Relaxed structures from a DFT study of the Rh adatom on Si-terminated MnP-type RhSi(001)

They can include metastable forms and reference structures, such as a clean host or a free molecule. Learned potentials proposed many of the starting structures, and made any amorphous part.

A slab (Rh73Si72), relaxed in r2SCAN with the first 60 atoms held:
145
Lattice="9.2694 -11.0889 0 9.2694 11.0889 0 0 0 24" pbc="T T F"
Si 6.952 -6.563 6.5
Si 10.042 -6.563 6.5
Si 3.862 -1.019 6.5
Si 6.952 -1.019 6.5
Si 10.042 -1.019 6.5
Si 13.132 -1.019 6.5
Si 16.221 -1.019 6.5
Si 3.862 4.526 6.5
Si 6.952 4.525 6.5
Si 10.042 4.525 6.5
Si 13.132 4.525 6.5
Si 10.042 10.07 6.5
Rh 8.497 -8.305 7.429
Rh 11.587 -8.305 7.429
Rh 2.317 -2.761 7.429
Rh 5.407 -2.761 7.429
Rh 8.497 -2.761 7.429
Rh 11.587 -2.761 7.429
Rh 14.677 -2.761 7.429
Rh 5.407 2.784 7.429
Rh 8.497 2.784 7.429
Rh 11.587 2.784 7.429
Rh 14.677 2.784 7.429
Rh 8.497 8.328 7.429
Rh 5.407 -5.533 8.035
Rh 8.497 -5.533 8.035
Rh 11.587 -5.533 8.035
Rh 2.317 0.011 8.035
Rh 5.407 0.011 8.035
Rh 8.497 0.011 8.035
Rh 11.587 0.012 8.035
Rh 14.677 0.011 8.035
Rh 17.766 0.011 8.035
Rh 5.407 5.556 8.035
Rh 8.497 5.556 8.035
Rh 11.587 5.556 8.035
Si 10.042 -9.336 8.964
Si 3.862 -3.791 8.964
Si 6.952 -3.791 8.964
Si 10.042 -3.791 8.964
Si 13.132 -3.791 8.964
Si 3.862 1.753 8.964
Si 6.952 1.753 8.964
Si 10.042 1.753 8.964
Si 13.132 1.753 8.964
Si 16.221 1.753 8.964
Si 6.952 7.298 8.964
Si 10.042 7.298 8.964
Si 8.497 -7.298 9.689
Si 11.587 -7.298 9.689
Si 2.317 -1.753 9.689
Si 5.407 -1.753 9.689
Si 8.497 -1.753 9.689
Si 11.587 -1.753 9.689
Si 14.677 -1.753 9.689
Si 5.407 3.791 9.689
Si 8.497 3.791 9.689
Si 11.587 3.791 9.689
Si 14.677 3.791 9.689
Si 8.497 9.336 9.689
Rh 10.041 -5.573 10.61
Rh 13.155 -5.59 10.638
Rh 0.721 -0.021 10.601
Rh 3.869 0.003 10.63
Rh 10.062 -0.039 10.615
Rh 13.153 -0.033 10.614
Rh 16.2 -0.02 10.637
Rh 6.965 5.506 10.636
Rh 10.044 5.509 10.624
Rh 13.131 5.525 10.613
Rh 6.928 -5.542 10.651
Rh 6.982 -0.026 10.681
Rh 10.01 8.286 11.149
Rh 9.977 -8.333 11.168
Rh 3.831 -2.769 11.178
Rh 10.096 -2.821 11.162
Rh 13.152 -2.836 11.175
Rh 3.883 2.739 11.245
Rh 7.004 2.724 11.178
Rh 10.06 2.722 11.185
Rh 13.137 2.756 11.191
Rh 16.195 2.763 11.196
Rh 6.942 8.277 11.191
Rh 6.943 -2.771 11.286
Si 8.506 -4.468 12.117
Si 5.353 -4.449 12.142
Si 11.625 1.033 12.135
Si 2.252 1.087 12.077
Si 11.594 6.587 12.125
Si 8.458 -10.034 12.159
Si 11.62 -4.584 12.162
Si 14.687 -4.584 12.185
Si 5.461 0.989 12.169
Si 8.528 0.955 12.194
Si 14.669 1.044 12.164
Si 8.51 6.572 12.161
Si 9.936 -6.546 12.816
Si 10.242 -1.086 12.78
Si 13.193 -1.108 12.822
Si 3.716 -0.979 12.777
Si 10.069 4.464 12.848
Si 9.949 10.052 12.788
Si 6.924 -6.564 12.881
Si 16.214 -1.066 12.866
Si 7.09 4.458 12.862
Si 13.122 4.534 12.873
Si 3.877 4.354 13.005
Si 6.896 -1.192 13.232
Rh 11.395 8.415 13.644
Rh 8.322 -8.285 13.787
Rh 11.187 -8.29 13.758
Rh 11.75 -2.811 13.768
Rh 14.715 -2.807 13.811
Rh 8.854 -2.745 13.781
Rh 5.765 2.712 13.788
Rh 8.708 2.714 13.816
Rh 11.663 2.79 13.758
Rh 14.618 2.798 13.81
Rh 8.444 8.341 13.786
Rh 5.021 -2.678 13.852
Rh 5.426 -5.469 14.227
Rh 11.501 5.603 14.229
Rh 11.527 -5.594 14.331
Rh 8.5 -5.446 14.309
Rh 8.801 -0.074 14.342
Rh 11.713 -0.008 14.317
Rh 14.659 -0.013 14.333
Rh 2.149 0.085 14.302
Rh 5.525 5.47 14.345
Rh 17.778 -0.014 14.373
Rh 8.578 5.565 14.352
Rh 5.073 0.039 14.474
Si 6.919 -3.627 14.648
Si 3.788 1.998 14.656
Si 7.063 1.247 14.936
Si 13.174 -4.091 15.095
Si 16.184 1.576 15.136
Si 10.228 1.603 15.231
Si 13.136 1.615 15.227
Si 7.01 7.116 15.176
Si 9.87 -9.424 15.29
Si 10.163 -3.933 15.254
Si 10.073 7.211 15.281
Si 3.461 -1.7 15.403
Rh 10.479 9.282 16.026

A slab (Rh73Si72), relaxed in r2SCAN with the first 60 atoms held:
145
Lattice="9.2694 -11.0889 0 9.2694 11.0889 0 0 0 24" pbc="T T F"
Si 6.952 -6.563 6.5
Si 10.042 -6.563 6.5
Si 3.862 -1.019 6.5
Si 6.952 -1.019 6.5
Si 10.042 -1.019 6.5
Si 13.132 -1.019 6.5
Si 16.221 -1.019 6.5
Si 3.862 4.526 6.5
Si 6.952 4.525 6.5
Si 10.042 4.525 6.5
Si 13.132 4.525 6.5
Si 10.042 10.07 6.5
Rh 8.497 -8.305 7.429
Rh 11.587 -8.305 7.429
Rh 2.317 -2.761 7.429
Rh 5.407 -2.761 7.429
Rh 8.497 -2.761 7.429
Rh 11.587 -2.761 7.429
Rh 14.677 -2.761 7.429
Rh 5.407 2.784 7.429
Rh 8.497 2.784 7.429
Rh 11.587 2.784 7.429
Rh 14.677 2.784 7.429
Rh 8.497 8.328 7.429
Rh 5.407 -5.533 8.035
Rh 8.497 -5.533 8.035
Rh 11.587 -5.533 8.035
Rh 2.317 0.011 8.035
Rh 5.407 0.011 8.035
Rh 8.497 0.011 8.035
Rh 11.587 0.012 8.035
Rh 14.677 0.011 8.035
Rh 17.766 0.011 8.035
Rh 5.407 5.556 8.035
Rh 8.497 5.556 8.035
Rh 11.587 5.556 8.035
Si 10.042 -9.336 8.964
Si 3.862 -3.791 8.964
Si 6.952 -3.791 8.964
Si 10.042 -3.791 8.964
Si 13.132 -3.791 8.964
Si 3.862 1.753 8.964
Si 6.952 1.753 8.964
Si 10.042 1.753 8.964
Si 13.132 1.753 8.964
Si 16.221 1.753 8.964
Si 6.952 7.298 8.964
Si 10.042 7.298 8.964
Si 8.497 -7.298 9.689
Si 11.587 -7.298 9.689
Si 2.317 -1.753 9.689
Si 5.407 -1.753 9.689
Si 8.497 -1.753 9.689
Si 11.587 -1.753 9.689
Si 14.677 -1.753 9.689
Si 5.407 3.791 9.689
Si 8.497 3.791 9.689
Si 11.587 3.791 9.689
Si 14.677 3.791 9.689
Si 8.497 9.336 9.689
Rh 6.931 -5.576 10.627
Rh 10.034 -5.592 10.623
Rh 13.124 -5.589 10.648
Rh 3.878 0.003 10.631
Rh 6.997 -0.023 10.624
Rh 10.053 -0.027 10.62
Rh 13.101 -0.034 10.622
Rh 16.2 -0.034 10.603
Rh 6.944 5.52 10.615
Rh 10.069 5.536 10.634
Rh 13.147 5.53 10.617
Rh 0.75 -0.031 10.709
Rh 9.999 -8.37 11.178
Rh 3.9 -2.771 11.194
Rh 6.958 -2.802 11.194
Rh 10.047 -2.822 11.171
Rh 13.121 -2.832 11.183
Rh 16.175 -2.814 11.181
Rh 16.205 2.728 11.192
Rh 7.011 2.766 11.173
Rh 10.069 2.757 11.188
Rh 13.114 2.756 11.18
Rh 3.855 2.74 11.263
Rh 10.044 8.311 11.253
Si 8.484 -4.529 12.142
Si 14.622 1.045 12.118
Si 5.496 1.086 12.112
Si 8.493 6.607 12.113
Si 11.628 6.643 12.126
Si 8.456 -10.102 12.179
Si 11.58 -4.587 12.177
Si 14.657 -4.55 12.175
Si 5.404 -4.47 12.164
Si 2.286 1.021 12.163
Si 8.535 1.048 12.152
Si 11.582 1.043 12.155
Si 16.025 -1.052 12.745
Si 9.924 -6.642 12.829
Si 10.063 -1.084 12.826
Si 13.049 -1.108 12.844
Si 4.026 -0.982 12.771
Si 7.053 4.572 12.845
Si 6.915 -6.623 12.858
Si 7.027 -1.053 12.867
Si 10.122 4.523 12.854
Si 13.135 4.537 12.851
Si 3.834 4.34 13.041
Si 10.015 9.926 13.122
Rh 8.289 -8.38 13.819
Rh 11.192 -8.369 13.835
Rh 8.562 -2.78 13.767
Rh 11.495 -2.811 13.79
Rh 14.469 -2.753 13.831
Rh 2.603 -2.655 13.775
Rh 5.58 -2.683 13.843
Rh 5.833 2.8 13.779
Rh 8.695 2.806 13.77
Rh 11.637 2.811 13.781
Rh 14.56 2.779 13.754
Rh 8.212 8.367 13.756
Rh 5.454 -5.503 14.239
Rh 8.639 5.606 14.224
Rh 11.594 5.654 14.23
Rh 8.468 -5.571 14.329
Rh 11.446 -5.608 14.343
Rh 8.585 0.003 14.325
Rh 11.578 0.007 14.331
Rh 5.399 5.518 14.252
Rh 14.523 0.002 14.371
Rh 17.342 -0.015 14.411
Rh 2.641 0.076 14.398
Rh 5.548 0.084 14.364
Si 3.927 2.034 14.628
Si 9.933 -9.914 15.046
Si 10.06 7.365 14.952
Si 13.051 -4.076 15.095
Si 9.982 -3.965 15.23
Si 7.001 -3.947 15.169
Si 10.097 1.634 15.204
Si 7.185 1.652 15.248
Si 16.009 1.742 15.245
Si 16.013 -1.809 15.327
Si 4.055 -1.634 15.323
Si 13.062 1.639 15.253
Rh 10.016 9.56 15.514

A slab (Rh73Si72), relaxed in r2SCAN with the first 60 atoms held:
145
Lattice="9.2694 -11.0889 0 9.2694 11.0889 0 0 0 24" pbc="T T F"
Si 6.952 -6.563 6.5
Si 10.042 -6.563 6.5
Si 3.862 -1.019 6.5
Si 6.952 -1.019 6.5
Si 10.042 -1.019 6.5
Si 13.132 -1.019 6.5
Si 16.221 -1.019 6.5
Si 3.862 4.526 6.5
Si 6.952 4.525 6.5
Si 10.042 4.525 6.5
Si 13.132 4.525 6.5
Si 10.042 10.07 6.5
Rh 8.497 -8.305 7.429
Rh 11.587 -8.305 7.429
Rh 2.317 -2.761 7.429
Rh 5.407 -2.761 7.429
Rh 8.497 -2.761 7.429
Rh 11.587 -2.761 7.429
Rh 14.677 -2.761 7.429
Rh 5.407 2.784 7.429
Rh 8.497 2.784 7.429
Rh 11.587 2.784 7.429
Rh 14.677 2.784 7.429
Rh 8.497 8.328 7.429
Rh 5.407 -5.533 8.035
Rh 8.497 -5.533 8.035
Rh 11.587 -5.533 8.035
Rh 2.317 0.011 8.035
Rh 5.407 0.011 8.035
Rh 8.497 0.011 8.035
Rh 11.587 0.012 8.035
Rh 14.677 0.011 8.035
Rh 17.766 0.011 8.035
Rh 5.407 5.556 8.035
Rh 8.497 5.556 8.035
Rh 11.587 5.556 8.035
Si 10.042 -9.336 8.964
Si 3.862 -3.791 8.964
Si 6.952 -3.791 8.964
Si 10.042 -3.791 8.964
Si 13.132 -3.791 8.964
Si 3.862 1.753 8.964
Si 6.952 1.753 8.964
Si 10.042 1.753 8.964
Si 13.132 1.753 8.964
Si 16.221 1.753 8.964
Si 6.952 7.298 8.964
Si 10.042 7.298 8.964
Si 8.497 -7.298 9.689
Si 11.587 -7.298 9.689
Si 2.317 -1.753 9.689
Si 5.407 -1.753 9.689
Si 8.497 -1.753 9.689
Si 11.587 -1.753 9.689
Si 14.677 -1.753 9.689
Si 5.407 3.791 9.689
Si 8.497 3.791 9.689
Si 11.587 3.791 9.689
Si 14.677 3.791 9.689
Si 8.497 9.336 9.689
Rh 6.958 -5.566 10.63
Rh 13.135 -5.561 10.624
Rh 10.043 -5.524 10.628
Rh 0.758 -0.036 10.588
Rh 3.849 -0.036 10.606
Rh 6.897 -0.029 10.645
Rh 13.176 -0.029 10.628
Rh 16.259 -0.029 10.623
Rh 6.948 5.504 10.624
Rh 13.134 5.504 10.619
Rh 10.035 -0.011 10.679
Rh 10.038 5.495 10.651
Rh 6.985 -8.339 11.196
Rh 10.026 -8.311 11.174
Rh 3.837 -2.827 11.174
Rh 6.895 -2.787 11.178
Rh 13.188 -2.786 11.174
Rh 6.911 2.725 11.175
Rh 13.171 2.727 11.168
Rh 3.845 2.755 11.175
Rh 10.041 8.244 11.178
Rh 6.983 8.271 11.179
Rh 10.04 -2.764 11.259
Rh 10.038 2.727 11.263
Si 5.409 -4.525 12.15
Si 8.459 -4.453 12.126
Si 11.628 -4.447 12.125
Si 2.282 1.041 12.092
Si 11.627 0.994 12.147
Si 8.541 -10.028 12.157
Si 14.683 -4.512 12.15
Si 8.447 0.988 12.153
Si 14.745 1.039 12.152
Si 5.333 1.054 12.18
Si 8.497 6.493 12.182
Si 11.579 6.494 12.177
Si 10.054 -6.497 12.795
Si 3.775 -1.086 12.818
Si 13.291 -1.004 12.84
Si 6.817 4.459 12.823
Si 13.246 4.473 12.809
Si 10.021 9.961 12.798
Si 7.052 -6.581 12.888
Si 16.346 -1.063 12.854
Si 6.762 -1.007 12.876
Si 3.785 4.526 12.864
Si 10.036 4.356 13.024
Si 10.042 -1.157 13.084
Rh 11.551 -8.214 13.643
Rh 8.567 -8.225 13.821
Rh 5.222 -2.783 13.769
Rh 14.866 -2.768 13.772
Rh 8.122 -2.721 13.776
Rh 11.969 -2.706 13.774
Rh 8.119 2.747 13.795
Rh 5.183 2.766 13.847
Rh 11.957 2.756 13.793
Rh 14.867 2.77 13.789
Rh 8.536 8.269 13.79
Rh 11.555 8.272 13.789
Rh 2.227 -0.001 14.176
Rh 5.437 -5.579 14.332
Rh 8.354 0.025 14.325
Rh 11.723 0.04 14.324
Rh 14.839 -0.006 14.328
Rh 17.882 0.04 14.263
Rh 5.37 5.522 14.333
Rh 8.378 5.469 14.35
Rh 11.693 5.472 14.346
Rh 8.567 -5.439 14.403
Rh 11.546 -5.415 14.409
Rh 5.179 0.023 14.358
Si 10.04 1.766 14.505
Si 10.048 -3.513 14.636
Si 10.041 6.964 15.027
Si 3.874 -3.99 15.217
Si 6.803 -3.921 15.211
Si 13.297 -3.89 15.22
Si 6.715 1.579 15.188
Si 13.358 1.592 15.206
Si 16.393 1.607 15.185
Si 6.933 7.105 15.219
Si 10.109 -7.12 15.343
Si 3.527 1.669 15.287
Rh 10.513 -9.248 15.919
